Relaxed structures from a DFT study of the etch step (*O)2SiF2 + HF(g) → (*O)SiF3 + *OH (HF breaking the Si-O back bond, with a neighbouring group of the surface as the proton's relay; once the site has reacted with 1 HF) on amorphous SiO2 with 1.4 free OH per nm²

They can include metastable forms, forms that only their symmetry keeps from distorting, and reference structures, such as a clean host or a free molecule. Many lattices were held, and may come from another functional. Learned potentials proposed many of the starting structures, and made any amorphous part.

A slab (3 F, 9 H, 57 O and 29 Si atoms), relaxed in r2SCAN+rVV10 with the first 34 atoms held:
98
Lattice="12.0481 0 0 -0.1842 12.0409 0 0 0 25" pbc="T T F"
H 6.495 8.504 6
H 1.397 2.37 6.221
H 5.891 4.253 6.189
H 11.44 11.547 6.235
O 0.269 11.591 6.618
O 0.771 2.226 6.933
O 8.161 3.645 7.092
H 10.633 4.226 7.212
Si 6.606 3.958 7.436
Si 6.571 8.685 7.449
Si 0.771 0.764 7.654
O 7.192 10.182 7.744
H 2.94 4.14 7.884
Si 9.444 3.98 8.027
O 5.941 2.668 8.148
O 7.549 7.546 8.092
O 5.076 8.57 8.086
O 2.237 0.405 8.21
O 6.488 5.182 8.481
O 9.145 0.083 8.704
O 11.695 0.874 8.784
O 9.067 5.368 8.81
O 3.884 10.753 8.875
O 9.703 2.679 8.951
Si 7.654 6.183 8.968
Si 7.948 10.878 9.001
Si 3.326 0.06 9.347
Si 10.2 1.178 9.301
Si 4.285 9.267 9.312
O 8.806 9.659 9.647
O 2.968 8.441 9.835
O 6.863 11.426 10.101
O 5.329 9.28 10.562
O 2.308 11.819 10.685
Si 2.923 4.259 9.358
O 2.932 5.861 9.481
O 4.485 1.152 9.656
Si 5.344 2.526 9.667
O 4.309 3.715 9.993
O 1.709 3.576 10.231
O 7.393 6.401 10.557
Si 2.851 7.018 10.575
O 6.512 2.681 10.802
O 10.333 1.026 10.88
Si 9.252 9.541 11.221
O 1.427 6.811 11.332
O 4.165 7.011 11.544
O 9.072 3.16 11.717
O 9.071 8.016 11.702
O 10.711 10.069 11.651
Si 7.088 11.533 11.679
Si 1.306 3.242 11.788
O 11.749 3.021 11.929
Si 5.008 8.371 11.894
Si 10.362 2.185 12.016
Si 7.598 2.528 12.006
Si 7.745 7.122 11.953
O 8.193 10.43 12.037
O 7.881 0.927 12.091
Si 2.079 0.241 12.2
O 2.083 1.885 12.271
O 6.457 7.971 12.457
O 5.798 11.416 12.634
O 0.391 11.805 12.577
O 1.702 4.57 12.69
Si 1.244 6.142 12.8
O 4.076 9.207 12.892
Si 11.423 10.617 13.018
O 8.101 6.174 13.228
O 2.915 11.588 13.274
O 10.176 1.342 13.362
O 7.176 2.979 13.499
O 11.8 6.193 13.457
O 0.291 9.377 13.547
O 2.063 7.207 13.742
Si 3.61 10.292 13.991
O 10.3 11.097 14.138
Si 9.297 0.238 14.234
Si 6.126 11.606 14.251
Si 1.335 8.51 14.446
O 7.74 11.295 14.359
F 9.732 4.068 14.66
Si 8.367 6.716 14.723
O 6.1 1.05 14.832
O 2.506 9.521 14.931
O 4.921 10.7 14.878
Si 7.264 2.193 14.954
Si 11.438 6.583 15.005
F 7.599 8.066 14.973
O 9.898 7.015 15.067
O 8.679 1.398 15.25
H 10.434 4.177 15.281
O 0.369 7.772 15.549
F 7.769 5.717 15.79
O 11.596 5.264 15.967
O 6.877 3.163 16.163
H 7.225 4.061 16.155
H 0.373 5.127 16.438

A slab (3 F, 9 H, 57 O and 29 Si atoms), relaxed in r2SCAN+rVV10 with the first 34 atoms held:
98
Lattice="12.0481 0 0 -0.1842 12.0409 0 0 0 25" pbc="T T F"
H 6.495 8.504 6
H 1.397 2.37 6.221
H 5.891 4.253 6.189
H 11.44 11.547 6.235
O 0.269 11.591 6.618
O 0.771 2.226 6.933
O 8.161 3.645 7.092
H 10.633 4.226 7.212
Si 6.606 3.958 7.436
Si 6.571 8.685 7.449
Si 0.771 0.764 7.654
O 7.192 10.182 7.744
H 2.94 4.14 7.884
Si 9.444 3.98 8.027
O 5.941 2.668 8.148
O 7.549 7.546 8.092
O 5.076 8.57 8.086
O 2.237 0.405 8.21
O 6.488 5.182 8.481
O 9.145 0.083 8.704
O 11.695 0.874 8.784
O 9.067 5.368 8.81
O 3.884 10.753 8.875
O 9.703 2.679 8.951
Si 7.654 6.183 8.968
Si 7.948 10.878 9.001
Si 3.326 0.06 9.347
Si 10.2 1.178 9.301
Si 4.285 9.267 9.312
O 8.806 9.659 9.647
O 2.968 8.441 9.835
O 6.863 11.426 10.101
O 5.329 9.28 10.562
O 2.308 11.819 10.685
Si 2.923 4.259 9.358
O 2.933 5.861 9.48
O 4.484 1.152 9.656
Si 5.344 2.526 9.666
O 4.309 3.715 9.992
O 1.709 3.576 10.23
O 7.393 6.398 10.557
Si 2.85 7.018 10.574
O 6.511 2.681 10.803
O 10.336 1.027 10.88
Si 9.249 9.541 11.222
O 1.425 6.809 11.329
O 4.163 7.011 11.544
O 9.072 3.162 11.714
O 9.07 8.015 11.7
O 10.707 10.072 11.655
Si 7.087 11.534 11.679
Si 1.306 3.243 11.787
O 11.749 3.023 11.93
Si 5.008 8.37 11.894
Si 10.362 2.187 12.015
Si 7.6 2.526 12.003
Si 7.744 7.12 11.953
O 8.185 10.424 12.038
O 7.887 0.926 12.084
Si 2.079 0.241 12.199
O 2.082 1.885 12.271
O 6.455 7.966 12.456
O 5.796 11.428 12.635
O 0.39 11.804 12.578
O 1.703 4.571 12.689
Si 1.243 6.142 12.799
O 4.079 9.21 12.892
Si 11.422 10.618 13.021
O 8.103 6.174 13.228
O 2.913 11.589 13.274
O 10.174 1.347 13.363
O 7.179 2.974 13.497
O 11.801 6.191 13.458
O 0.287 9.377 13.552
O 2.063 7.21 13.738
Si 3.611 10.293 13.99
O 10.3 11.102 14.141
Si 9.298 0.242 14.236
Si 6.125 11.613 14.252
Si 1.334 8.51 14.446
O 7.739 11.303 14.355
F 9.71 4.078 14.671
Si 8.369 6.728 14.72
O 6.102 1.055 14.842
O 2.507 9.521 14.93
O 4.92 10.705 14.877
Si 7.268 2.197 14.957
Si 11.441 6.578 15.007
F 7.618 8.09 14.953
O 9.902 7.011 15.07
O 8.683 1.399 15.256
H 10.416 4.167 15.29
O 0.373 7.767 15.552
F 7.748 5.745 15.791
O 11.6 5.257 15.965
H 7.218 4.08 16.133
O 6.888 3.176 16.161
H 0.35 5.147 16.487

A slab (3 F, 9 H, 57 O and 29 Si atoms), relaxed in r2SCAN+rVV10 with the first 34 atoms held:
98
Lattice="12.0481 0 0 -0.1842 12.0409 0 0 0 25" pbc="T T F"
H 6.495 8.504 6
H 1.397 2.37 6.221
H 5.891 4.253 6.189
H 11.44 11.547 6.235
O 0.269 11.591 6.618
O 0.771 2.226 6.933
O 8.161 3.645 7.092
H 10.633 4.226 7.212
Si 6.606 3.958 7.436
Si 6.571 8.685 7.449
Si 0.771 0.764 7.654
O 7.192 10.182 7.744
H 2.94 4.14 7.884
Si 9.444 3.98 8.027
O 5.941 2.668 8.148
O 7.549 7.546 8.092
O 5.076 8.57 8.086
O 2.237 0.405 8.21
O 6.488 5.182 8.481
O 9.145 0.083 8.704
O 11.695 0.874 8.784
O 9.067 5.368 8.81
O 3.884 10.753 8.875
O 9.703 2.679 8.951
Si 7.654 6.183 8.968
Si 7.948 10.878 9.001
Si 3.326 0.06 9.347
Si 10.2 1.178 9.301
Si 4.285 9.267 9.312
O 8.806 9.659 9.647
O 2.968 8.441 9.835
O 6.863 11.426 10.101
O 5.329 9.28 10.562
O 2.308 11.819 10.685
Si 2.915 4.268 9.361
O 2.883 5.865 9.532
O 4.481 1.159 9.659
Si 5.338 2.535 9.664
O 4.31 3.731 9.988
O 1.709 3.548 10.211
O 7.298 6.465 10.508
Si 2.818 7.036 10.617
O 6.512 2.696 10.796
O 10.36 1.046 10.882
Si 9.237 9.527 11.235
O 1.408 6.833 11.421
O 4.145 7.037 11.574
O 9.09 3.189 11.685
O 9.028 7.996 11.696
O 10.696 10.029 11.71
Si 7.101 11.557 11.675
Si 1.33 3.259 11.783
O 11.764 3.076 11.929
Si 7.694 7.111 11.918
Si 5.009 8.386 11.909
Si 10.388 2.223 11.999
Si 7.619 2.549 11.977
O 8.176 10.427 12.043
O 7.918 0.951 12.058
Si 2.082 0.244 12.199
O 2.066 1.883 12.269
O 6.447 7.964 12.511
O 5.812 11.491 12.636
O 0.41 11.762 12.586
O 1.803 4.577 12.654
Si 1.325 6.134 12.901
O 4.113 9.263 12.9
O 8.014 5.938 12.978
Si 11.427 10.599 13.064
O 2.952 11.642 13.267
O 10.191 1.413 13.365
O 7.212 3.011 13.477
O 0.267 9.369 13.66
O -0.02 6.038 13.829
O 2.151 7.279 13.764
Si 3.645 10.353 13.991
Si 9.325 0.306 14.24
O 10.31 11.158 14.155
Si 6.144 11.679 14.25
F 9.658 4.542 14.332
Si 8.847 5.881 14.339
O 7.759 11.376 14.356
F 9.642 7.228 14.457
Si 1.39 8.553 14.513
O 6.114 1.119 14.846
Si 7.282 2.253 14.946
O 2.548 9.605 14.938
O 4.957 10.762 14.881
O 8.703 1.477 15.253
Si 0.185 6.238 15.475
F 7.87 5.815 15.582
O 0.606 7.801 15.727
O 1.308 5.194 16.014
H 2.234 5.442 16.021
O 6.908 3.262 16.13
H 7.187 4.182 16.097
O 10.875 5.88 16.286
H 10.937 5.089 16.829

A slab (3 F, 9 H, 57 O and 29 Si atoms), relaxed in r2SCAN+rVV10 with the first 34 atoms held:
98
Lattice="12.0481 0 0 -0.1842 12.0409 0 0 0 25" pbc="T T F"
H 6.495 8.504 6
H 1.397 2.37 6.221
H 5.891 4.253 6.189
H 11.44 11.547 6.235
O 0.269 11.591 6.618
O 0.771 2.226 6.933
O 8.161 3.645 7.092
H 10.633 4.226 7.212
Si 6.606 3.958 7.436
Si 6.571 8.685 7.449
Si 0.771 0.764 7.654
O 7.192 10.182 7.744
H 2.94 4.14 7.884
Si 9.444 3.98 8.027
O 5.941 2.668 8.148
O 7.549 7.546 8.092
O 5.076 8.57 8.086
O 2.237 0.405 8.21
O 6.488 5.182 8.481
O 9.145 0.083 8.704
O 11.695 0.874 8.784
O 9.067 5.368 8.81
O 3.884 10.753 8.875
O 9.703 2.679 8.951
Si 7.654 6.183 8.968
Si 7.948 10.878 9.001
Si 3.326 0.06 9.347
Si 10.2 1.178 9.301
Si 4.285 9.267 9.312
O 8.806 9.659 9.647
O 2.968 8.441 9.835
O 6.863 11.426 10.101
O 5.329 9.28 10.562
O 2.308 11.819 10.685
Si 2.928 4.264 9.36
O 2.933 5.864 9.499
O 4.484 1.153 9.656
Si 5.346 2.525 9.666
O 4.313 3.717 9.993
O 1.713 3.576 10.226
O 7.35 6.455 10.526
Si 2.856 7.024 10.591
O 6.516 2.676 10.801
O 10.345 1.036 10.88
Si 9.234 9.54 11.226
O 1.44 6.813 11.366
O 4.173 7.022 11.557
O 10.687 10.092 11.644
O 9.077 3.172 11.724
O 9.069 8.013 11.711
Si 7.084 11.542 11.681
Si 1.319 3.248 11.786
O 11.758 3.042 11.926
Si 7.742 7.116 11.937
Si 5.028 8.374 11.908
Si 10.375 2.199 12.008
Si 7.604 2.523 12.003
O 8.155 10.407 12.043
O 7.916 0.926 12.069
Si 2.076 0.247 12.195
O 2.09 1.889 12.267
O 6.471 7.958 12.501
O 5.79 11.483 12.639
O 0.38 11.828 12.561
O 1.741 4.564 12.69
Si 1.267 6.127 12.832
O 4.104 9.221 12.908
O 8.116 6.001 13.034
Si 11.417 10.637 13
O 2.906 11.592 13.27
O 10.189 1.375 13.366
O 7.167 2.958 13.496
O 11.834 6.112 13.516
O 0.299 9.398 13.503
O 2.052 7.215 13.777
Si 3.609 10.305 13.994
O 10.297 11.117 14.126
Si 9.309 0.267 14.232
Si 6.117 11.661 14.259
Si 1.311 8.533 14.437
O 7.734 11.343 14.352
Si 8.636 5.859 14.538
F 9.238 4.404 14.673
O 6.108 1.094 14.88
O 9.821 6.883 14.949
O 2.493 9.535 14.925
O 4.915 10.743 14.878
Si 7.294 2.22 14.978
Si 11.407 6.583 15.028
O 8.713 1.427 15.258
F 7.452 6.066 15.536
O 0.288 7.833 15.517
O 11.566 5.373 16.127
O 6.992 3.249 16.162
H 7.743 3.632 16.637
H 0.353 5.307 16.6
H 10.208 4.664 16.931
F 9.418 4.421 17.39

A slab (3 F, 9 H, 57 O and 29 Si atoms), relaxed in r2SCAN+rVV10 with the first 34 atoms held:
98
Lattice="12.0481 0 0 -0.1842 12.0409 0 0 0 25" pbc="T T F"
H 6.495 8.504 6
H 1.397 2.37 6.221
H 5.891 4.253 6.189
H 11.44 11.547 6.235
O 0.269 11.591 6.618
O 0.771 2.226 6.933
O 8.161 3.645 7.092
H 10.633 4.226 7.212
Si 6.606 3.958 7.436
Si 6.571 8.685 7.449
Si 0.771 0.764 7.654
O 7.192 10.182 7.744
H 2.94 4.14 7.884
Si 9.444 3.98 8.027
O 5.941 2.668 8.148
O 7.549 7.546 8.092
O 5.076 8.57 8.086
O 2.237 0.405 8.21
O 6.488 5.182 8.481
O 9.145 0.083 8.704
O 11.695 0.874 8.784
O 9.067 5.368 8.81
O 3.884 10.753 8.875
O 9.703 2.679 8.951
Si 7.654 6.183 8.968
Si 7.948 10.878 9.001
Si 3.326 0.06 9.347
Si 10.2 1.178 9.301
Si 4.285 9.267 9.312
O 8.806 9.659 9.647
O 2.968 8.441 9.835
O 6.863 11.426 10.101
O 5.329 9.28 10.562
O 2.308 11.819 10.685
Si 2.928 4.264 9.36
O 2.932 5.864 9.5
O 4.484 1.153 9.656
Si 5.346 2.525 9.666
O 4.314 3.717 9.993
O 1.714 3.574 10.226
O 7.348 6.457 10.525
Si 2.856 7.024 10.592
O 6.517 2.675 10.801
O 10.345 1.035 10.88
Si 9.234 9.538 11.226
O 1.441 6.813 11.368
O 4.173 7.022 11.557
O 10.687 10.089 11.643
O 9.077 3.171 11.724
O 9.068 8.012 11.711
Si 7.084 11.541 11.681
Si 1.32 3.247 11.786
O 11.758 3.042 11.925
Si 7.741 7.115 11.937
Si 5.028 8.374 11.908
Si 10.375 2.198 12.009
Si 7.604 2.523 12.003
O 8.156 10.407 12.043
O 7.915 0.925 12.072
Si 2.076 0.246 12.195
O 2.09 1.888 12.269
O 6.471 7.958 12.502
O 5.789 11.479 12.638
O 0.38 11.826 12.56
O 1.742 4.563 12.689
Si 1.268 6.126 12.833
O 4.103 9.22 12.907
O 8.112 5.996 13.03
Si 11.416 10.635 12.999
O 2.905 11.592 13.271
O 10.191 1.374 13.366
O 7.166 2.959 13.496
O 11.835 6.11 13.516
O 0.299 9.396 13.502
O 2.052 7.214 13.78
Si 3.608 10.305 13.995
O 10.296 11.115 14.124
Si 9.308 0.265 14.23
Si 6.116 11.659 14.258
Si 1.31 8.533 14.438
O 7.733 11.341 14.352
Si 8.641 5.849 14.53
F 9.254 4.398 14.66
O 6.106 1.093 14.876
O 9.818 6.882 14.939
O 2.492 9.534 14.925
O 4.915 10.741 14.878
Si 7.293 2.219 14.977
Si 11.405 6.583 15.026
O 8.711 1.425 15.256
F 7.459 6.04 15.536
O 0.285 7.833 15.517
O 11.565 5.377 16.131
O 6.991 3.245 16.163
H 7.742 3.624 16.641
H 0.331 5.352 16.642
H 10.218 4.661 16.926
F 9.437 4.396 17.391

A slab (3 F, 9 H, 57 O and 29 Si atoms), relaxed in r2SCAN+rVV10 with the first 34 atoms held:
98
Lattice="12.0481 0 0 -0.1842 12.0409 0 0 0 25" pbc="T T F"
H 6.495 8.504 6
H 1.397 2.37 6.221
H 5.891 4.253 6.189
H 11.44 11.547 6.235
O 0.269 11.591 6.618
O 0.771 2.226 6.933
O 8.161 3.645 7.092
H 10.633 4.226 7.212
Si 6.606 3.958 7.436
Si 6.571 8.685 7.449
Si 0.771 0.764 7.654
O 7.192 10.182 7.744
H 2.94 4.14 7.884
Si 9.444 3.98 8.027
O 5.941 2.668 8.148
O 7.549 7.546 8.092
O 5.076 8.57 8.086
O 2.237 0.405 8.21
O 6.488 5.182 8.481
O 9.145 0.083 8.704
O 11.695 0.874 8.784
O 9.067 5.368 8.81
O 3.884 10.753 8.875
O 9.703 2.679 8.951
Si 7.654 6.183 8.968
Si 7.948 10.878 9.001
Si 3.326 0.06 9.347
Si 10.2 1.178 9.301
Si 4.285 9.267 9.312
O 8.806 9.659 9.647
O 2.968 8.441 9.835
O 6.863 11.426 10.101
O 5.329 9.28 10.562
O 2.308 11.819 10.685
Si 2.918 4.267 9.362
O 2.927 5.867 9.498
O 4.486 1.153 9.657
Si 5.341 2.53 9.668
O 4.306 3.718 9.991
O 1.706 3.581 10.234
O 7.343 6.448 10.528
Si 2.844 7.024 10.595
O 6.503 2.69 10.819
O 10.313 1.012 10.881
Si 9.261 9.526 11.221
O 1.427 6.819 11.361
O 4.171 7.02 11.552
O 9.068 3.154 11.729
O 9.046 8.003 11.704
O 10.725 10.039 11.652
Si 7.099 11.527 11.675
Si 1.3 3.255 11.794
O 11.741 3.011 11.916
Si 7.71 7.132 11.934
Si 5 8.386 11.902
Si 10.362 2.173 12.01
Si 7.59 2.533 12.021
O 8.228 10.451 12.035
O 7.853 0.93 12.118
Si 2.078 0.252 12.198
O 2.081 1.895 12.269
O 6.453 8.004 12.493
O 5.814 11.362 12.625
O 0.381 11.82 12.56
O 1.67 4.58 12.699
Si 1.222 6.157 12.841
O 4.056 9.225 12.883
Si 11.444 10.608 13.008
O 7.952 6.028 13.095
O 2.914 11.606 13.278
O 10.166 1.35 13.369
O 7.203 2.997 13.532
O 11.785 6.226 13.495
O 0.345 9.402 13.533
O 2.073 7.217 13.761
Si 3.605 10.304 13.994
O 10.31 11.091 14.131
Si 9.307 0.228 14.236
Si 6.134 11.573 14.235
O 7.751 11.278 14.377
Si 1.358 8.523 14.466
Si 7.491 6.056 14.625
O 9.908 7.535 14.697
O 6.094 1.033 14.766
F 6.072 5.383 14.792
O 4.93 10.687 14.876
Si 7.26 2.156 14.962
Si 11.322 6.775 14.981
O 2.525 9.54 14.951
O 8.681 1.391 15.258
F 7.306 7.478 15.266
H 9.656 8.251 15.286
F 8.496 5.213 15.491
O 0.38 7.839 15.568
H 6.237 3.729 16.142
H 10.433 5.056 16.082
O 11.24 5.577 16.053
O 6.944 3.084 16.23

A slab (3 F, 9 H, 57 O and 29 Si atoms), relaxed in r2SCAN+rVV10 with the first 34 atoms held:
98
Lattice="12.0481 0 0 -0.1842 12.0409 0 0 0 25" pbc="T T F"
H 6.495 8.504 6
H 1.397 2.37 6.221
H 5.891 4.253 6.189
H 11.44 11.547 6.235
O 0.269 11.591 6.618
O 0.771 2.226 6.933
O 8.161 3.645 7.092
H 10.633 4.226 7.212
Si 6.606 3.958 7.436
Si 6.571 8.685 7.449
Si 0.771 0.764 7.654
O 7.192 10.182 7.744
H 2.94 4.14 7.884
Si 9.444 3.98 8.027
O 5.941 2.668 8.148
O 7.549 7.546 8.092
O 5.076 8.57 8.086
O 2.237 0.405 8.21
O 6.488 5.182 8.481
O 9.145 0.083 8.704
O 11.695 0.874 8.784
O 9.067 5.368 8.81
O 3.884 10.753 8.875
O 9.703 2.679 8.951
Si 7.654 6.183 8.968
Si 7.948 10.878 9.001
Si 3.326 0.06 9.347
Si 10.2 1.178 9.301
Si 4.285 9.267 9.312
O 8.806 9.659 9.647
O 2.968 8.441 9.835
O 6.863 11.426 10.101
O 5.329 9.28 10.562
O 2.308 11.819 10.685
Si 2.92 4.266 9.362
O 2.926 5.866 9.496
O 4.487 1.153 9.657
Si 5.343 2.529 9.67
O 4.309 3.719 9.991
O 1.709 3.579 10.236
O 7.356 6.445 10.532
Si 2.845 7.023 10.593
O 6.505 2.684 10.823
O 10.308 1.007 10.879
Si 9.261 9.528 11.219
O 1.428 6.822 11.359
O 4.173 7.017 11.548
O 10.727 10.044 11.64
O 9.069 3.147 11.741
O 9.053 8.007 11.714
Si 7.095 11.524 11.677
Si 1.298 3.253 11.794
O 11.74 3.002 11.912
Si 7.717 7.132 11.938
Si 4.998 8.384 11.9
Si 10.362 2.164 12.011
Si 7.588 2.529 12.03
O 8.228 10.451 12.035
O 7.853 0.925 12.127
Si 2.081 0.252 12.199
O 2.081 1.895 12.271
O 6.454 8.004 12.486
O 5.812 11.359 12.629
O 0.384 11.818 12.562
O 1.654 4.582 12.698
Si 1.212 6.16 12.836
O 4.05 9.218 12.882
Si 11.444 10.607 12.999
O 7.954 6.048 13.121
O 2.913 11.6 13.278
O 10.181 1.325 13.363
O 7.2 2.99 13.54
O 11.769 6.251 13.475
O 0.327 9.39 13.53
O 2.065 7.211 13.762
Si 3.598 10.295 13.994
O 10.3 11.066 14.125
Si 9.301 0.217 14.226
Si 6.128 11.563 14.241
O 7.746 11.266 14.38
Si 1.345 8.512 14.465
F 5.928 5.439 14.646
Si 7.345 6.104 14.602
O 6.085 1.018 14.784
O 9.846 7.52 14.783
O 2.509 9.534 14.946
O 4.924 10.673 14.876
Si 7.24 2.144 14.968
Si 11.283 6.778 14.963
H 9.781 8.462 14.966
O 8.68 1.387 15.237
F 7.163 7.528 15.231
F 8.281 5.265 15.574
O 0.352 7.829 15.557
O 11.165 5.526 15.969
H 10.286 5.177 16.13
O 6.818 3.031 16.232
H 7.369 3.768 16.499

A slab (3 F, 9 H, 57 O and 29 Si atoms), relaxed in r2SCAN+rVV10 with the first 34 atoms held:
98
Lattice="12.0481 0 0 -0.1842 12.0409 0 0 0 25" pbc="T T F"
H 6.495 8.504 6
H 1.397 2.37 6.221
H 5.891 4.253 6.189
H 11.44 11.547 6.235
O 0.269 11.591 6.618
O 0.771 2.226 6.933
O 8.161 3.645 7.092
H 10.633 4.226 7.212
Si 6.606 3.958 7.436
Si 6.571 8.685 7.449
Si 0.771 0.764 7.654
O 7.192 10.182 7.744
H 2.94 4.14 7.884
Si 9.444 3.98 8.027
O 5.941 2.668 8.148
O 7.549 7.546 8.092
O 5.076 8.57 8.086
O 2.237 0.405 8.21
O 6.488 5.182 8.481
O 9.145 0.083 8.704
O 11.695 0.874 8.784
O 9.067 5.368 8.81
O 3.884 10.753 8.875
O 9.703 2.679 8.951
Si 7.654 6.183 8.968
Si 7.948 10.878 9.001
Si 3.326 0.06 9.347
Si 10.2 1.178 9.301
Si 4.285 9.267 9.312
O 8.806 9.659 9.647
O 2.968 8.441 9.835
O 6.863 11.426 10.101
O 5.329 9.28 10.562
O 2.308 11.819 10.685
Si 2.918 4.267 9.359
O 2.931 5.867 9.489
O 4.487 1.153 9.657
Si 5.341 2.531 9.67
O 4.306 3.719 9.99
O 1.704 3.581 10.228
O 7.363 6.47 10.528
Si 2.844 7.021 10.589
O 6.501 2.698 10.824
O 10.314 1.019 10.882
Si 9.251 9.541 11.225
O 1.429 6.811 11.352
O 4.169 7.019 11.548
O 9.066 3.164 11.728
O 10.719 10.038 11.653
Si 7.088 11.539 11.676
Si 1.303 3.256 11.79
O 9.039 8.025 11.778
O 11.742 3.019 11.914
Si 7.689 7.136 11.947
Si 4.983 8.392 11.902
Si 10.36 2.183 12.009
Si 7.589 2.54 12.028
O 8.215 10.459 12.033
O 7.854 0.938 12.108
Si 2.078 0.253 12.198
O 2.079 1.895 12.263
O 6.436 8.012 12.494
O 5.801 11.378 12.622
O 0.382 11.818 12.555
O 1.691 4.576 12.691
Si 1.239 6.151 12.835
O 4.036 9.232 12.874
Si 11.44 10.616 13.01
O 7.931 6.039 13.113
O 2.908 11.61 13.282
O 10.161 1.366 13.369
O 7.209 2.993 13.543
O 11.8 6.206 13.48
O 0.318 9.39 13.532
O 2.079 7.224 13.746
H 9.768 7.888 13.803
Si 3.591 10.304 13.997
O 10.303 11.105 14.116
Si 9.301 0.238 14.233
Si 6.122 11.579 14.236
O 7.741 11.296 14.361
Si 1.344 8.512 14.464
F 5.921 5.385 14.635
Si 7.337 6.051 14.606
O 9.864 7.501 14.682
O 6.075 1.033 14.779
O 2.504 9.54 14.945
O 4.922 10.682 14.87
Si 7.237 2.151 14.975
Si 11.287 6.768 14.953
O 8.677 1.398 15.258
F 7.159 7.464 15.252
F 8.3 5.199 15.533
O 0.366 7.803 15.548
H 10.298 5.108 16.028
O 11.123 5.598 16.045
O 6.803 3.037 16.236
H 7.422 3.664 16.611
